Relaxed crystal structures

CrMn3 (Cm), relaxed in r2SCAN:
{"group": "Cm", "cell": {"a": 8.912, "b": 5.212, "c": 7.609, "beta": 90.62}, "sites": [["Cr", "2a", 0, 0, 0], ["Cr", "2a", 0.0321, 0, 0.3619], ["Cr", "2a", 0.2788, 0, 0.8475], ["Mn", "2a", 0.2753, 0, 0.5191], ["Mn", "2a", 0.5188, 0, 0.0101], ["Mn", "2a", 0.5192, 0, 0.3473], ["Mn", "2a", 0.7577, 0, 0.5097], ["Mn", "2a", 0.7646, 0, 0.8391], ["Mn", "4b", 0.0216, 0.2536, 0.6794], ["Mn", "4b", 0.267, 0.2495, 0.1797]]}
